Relaxed point defects in Na6C2O7 (R-3)

Each is one defect in a periodic cell, named by the atoms that it adds and removes. Nearby atoms may have rearranged, and its site needn't be the most stable one. Unless it was free, the lattice is the bulk crystal's, which may come from another functional.

One interstitial He atom (C2HeNa6O7), relaxed in r2SCAN with the lattice free:
16
Lattice="-2.9883 2.4588 6.1381 -3.2028 -2.3048 -6.2866 0.2408 -3.1056 5.6391" pbc="T T T"
O -3.57 -2.327 -2.778
C -2.659 -1.729 -2.068
O -2.981 -0.674 -1.395
Na -1.69 -0.962 0.496
Na -3.509 -3.919 0.971
O -1.239 -3.054 1.403
Na -4.92 -0.459 1.69
He -2.842 -1.391 2.743
Na -0.763 -2.323 3.799
O -4.442 0.274 4.087
Na -2.173 1.137 4.516
Na -3.994 -1.821 4.992
O -5.816 -2.869 5.49
O -2.702 -2.105 6.881
C -3.023 -1.052 7.556
O -2.111 -0.456 8.266
